Relaxed structures from a DFT study of W at the (21-31) twin boundary in hcp Ru

They can include metastable forms and reference structures, such as a clean host or a free molecule. Learned potentials proposed many of the starting structures, and made any amorphous part.

A bicrystal and its third vector (Ru167W), relaxed in r2SCAN:
168
Lattice="8.6692 6.1701 0.0014 -6.474 6.1701 0.0045 -0.005 0.0128 24.8823" pbc="T T T"
Ru -2.414 6.279 0.578
Ru 2.634 6.277 0.573
Ru 7.681 6.277 0.572
Ru -1.916 2.56 0.913
Ru 3.131 2.562 0.915
Ru 1.706 8.731 0.915
Ru -0.532 4.718 1.591
Ru 4.516 4.719 1.587
Ru 3.089 10.888 1.592
Ru 0.553 2.306 1.69
Ru -0.873 8.476 1.689
Ru 4.175 8.476 1.69
Ru -3.015 4.412 2.402
Ru 2.034 4.413 2.405
Ru 0.607 10.582 2.406
Ru -4.114 6.793 2.517
Ru 0.934 6.794 2.513
Ru 5.982 6.793 2.513
Ru -0.157 0.363 3.262
Ru -1.584 6.533 3.266
Ru 3.464 6.533 3.263
Ru -1.244 2.757 3.477
Ru 3.805 2.757 3.479
Ru 2.379 8.927 3.48
Ru 1.276 2.463 4.163
Ru -0.149 8.634 4.164
Ru 4.898 8.634 4.164
Ru -4.862 4.869 4.259
Ru 0.184 4.869 4.258
Ru 5.233 4.868 4.257
Ru -2.339 4.577 4.993
Ru 2.71 4.577 4.996
Ru 1.283 10.747 4.996
Ru -3.404 6.974 5.143
Ru 1.645 6.974 5.14
Ru 6.692 6.973 5.139
Ru 0.544 0.512 5.86
Ru -0.881 6.683 5.859
Ru 4.167 6.683 5.862
Ru -0.532 2.932 6.022
Ru -1.957 9.103 6.025
Ru 3.088 9.103 6.025
Ru 2 2.62 6.738
Ru 0.572 8.791 6.738
Ru 5.619 8.79 6.738
Ru -4.133 5.038 6.88
Ru 0.918 5.039 6.88
Ru 5.964 5.04 6.879
Ru -1.609 4.756 7.63
Ru 3.443 4.755 7.637
Ru 2.012 10.926 7.642
Ru -2.665 7.148 7.766
Ru 2.386 7.149 7.763
Ru 7.435 7.148 7.762
Ru -0.151 6.849 8.473
Ru -5.195 6.852 8.482
Ru 4.902 6.853 8.482
Ru 0.191 3.1 8.595
Ru -1.232 9.27 8.603
Ru 3.816 9.27 8.6
Ru -2.308 2.802 9.282
Ru 2.745 2.801 9.284
Ru 1.321 8.979 9.287
Ru -3.445 5.186 9.533
Ru 1.613 5.178 9.52
Ru 6.651 5.183 9.539
Ru -0.92 4.904 10.243
Ru 4.122 4.896 10.266
Ru 2.695 11.067 10.27
Ru -0.537 1.118 10.359
Ru -1.964 7.288 10.374
Ru 3.097 7.287 10.369
Ru 0.588 7.049 11.003
Ru -4.479 7.064 11.036
Ru 5.634 7.062 11.039
Ru 0.936 3.231 11.08
Ru -0.495 9.386 11.102
Ru 4.556 9.387 11.1
Ru -1.652 2.937 11.859
Ru 3.371 2.923 11.879
Ru 1.955 9.093 11.871
Ru -2.805 5.439 12.198
Ru 2.256 5.449 12.204
Ru 7.31 5.456 12.208
Ru -5.489 6.104 13.013
W -0.49 6.083 13.02
Ru 4.605 6.097 13.009
Ru 0.5 3.62 13.353
Ru -0.943 9.81 13.354
Ru 4.099 9.808 13.356
Ru -0.907 1.477 14.037
Ru 2.713 7.643 14.031
Ru -1.983 3.886 14.127
Ru 3.057 3.904 14.135
Ru -2.332 7.662 14.062
Ru 1.635 10.062 14.135
Ru 1.577 1.782 14.865
Ru 0.162 7.976 14.866
Ru 5.195 7.955 14.852
Ru -3.791 5.574 14.954
Ru 1.259 5.573 14.975
Ru 6.301 5.573 14.958
Ru -1.279 5.832 15.718
Ru 3.778 5.842 15.707
Ru 2.344 12.006 15.712
Ru -0.192 3.446 15.922
Ru -1.618 9.616 15.921
Ru 3.431 9.612 15.926
Ru -2.71 3.738 16.606
Ru 2.339 3.732 16.611
Ru 0.914 9.91 16.619
Ru -3.051 7.504 16.718
Ru 2.006 7.503 16.708
Ru 7.049 7.502 16.706
Ru 0.9 1.625 17.445
Ru -0.52 7.791 17.444
Ru 4.529 7.795 17.447
Ru -4.503 5.397 17.583
Ru 0.544 5.395 17.589
Ru 5.592 5.401 17.586
Ru -1.98 5.689 18.311
Ru 3.071 5.687 18.309
Ru 1.642 11.856 18.305
Ru -0.901 3.269 18.47
Ru 4.15 3.267 18.472
Ru 2.722 9.438 18.475
Ru -3.432 3.58 19.184
Ru 1.617 3.581 19.187
Ru 0.19 9.751 19.187
Ru -3.777 7.332 19.337
Ru 1.273 7.331 19.33
Ru 6.321 7.33 19.331
Ru 0.174 1.447 20.088
Ru -1.252 7.616 20.086
Ru 3.795 7.615 20.085
Ru -5.247 5.224 20.207
Ru -0.199 5.224 20.213
Ru 4.849 5.223 20.208
Ru -2.714 5.517 20.927
Ru 2.335 5.518 20.93
Ru 7.383 5.517 20.926
Ru -1.626 3.102 21.045
Ru 3.422 3.101 21.047
Ru 1.996 9.271 21.048
Ru 0.872 3.397 21.732
Ru -0.554 9.568 21.734
Ru 4.494 9.569 21.732
Ru -4.465 7.186 21.989
Ru 0.583 7.187 21.984
Ru 5.63 7.188 21.982
Ru -0.508 1.303 22.709
Ru -1.934 7.473 22.715
Ru 3.114 7.473 22.712
Ru -0.896 5.085 22.812
Ru 4.151 5.086 22.808
Ru 2.726 11.256 22.813
Ru -2.37 2.98 23.537
Ru 2.678 2.979 23.539
Ru -3.439 5.313 23.482
Ru 1.609 5.313 23.481
Ru 6.656 5.313 23.476
Ru 1.252 9.15 23.54
Ru 0.227 3.277 24.309
Ru -1.201 9.447 24.308
Ru 3.847 9.446 24.308
Ru -5.114 6.921 24.666
Ru -0.067 6.92 24.66
Ru 4.982 6.921 24.662
